Relaxed structures from a DFT study of the gas-phase insertion RuOF4 + SiH2 → RuO(SiH2F)F3

They can include metastable forms and fragments. Learned potentials proposed many of the starting structures.

A free molecule (4 F, 2 H, 1 O, 1 Ru and 1 Si atoms, singlet), relaxed in ωB97X-D3(BJ):
9
pbc="F F F"
Ru -0.285 1.028 -0.391
F -0.407 -0.05 -1.919
F -0.919 1.064 1.372
F -2.063 1.338 -0.772
F -0.667 -1.98 0.562
Si 0.615 -1.055 0.451
H 1.192 -0.78 1.778
H 1.558 -1.566 -0.559
O 0.976 2 -0.523

The reactants' complex (4 F, 2 H, 1 O, 1 Ru and 1 Si atoms, singlet), relaxed in ωB97X-D3(BJ):
9
pbc="F F F"
Ru 1.247 -0.405 -0.42
F 0.999 0.615 -1.923
F -0.221 0.968 0.578
F -0.041 -1.65 0.05
F 2.145 -1.67 -1.429
O 2.343 0.054 0.687
Si -1.73 0.434 1.04
H -2.398 -0.001 -0.211
H -2.343 1.655 1.628
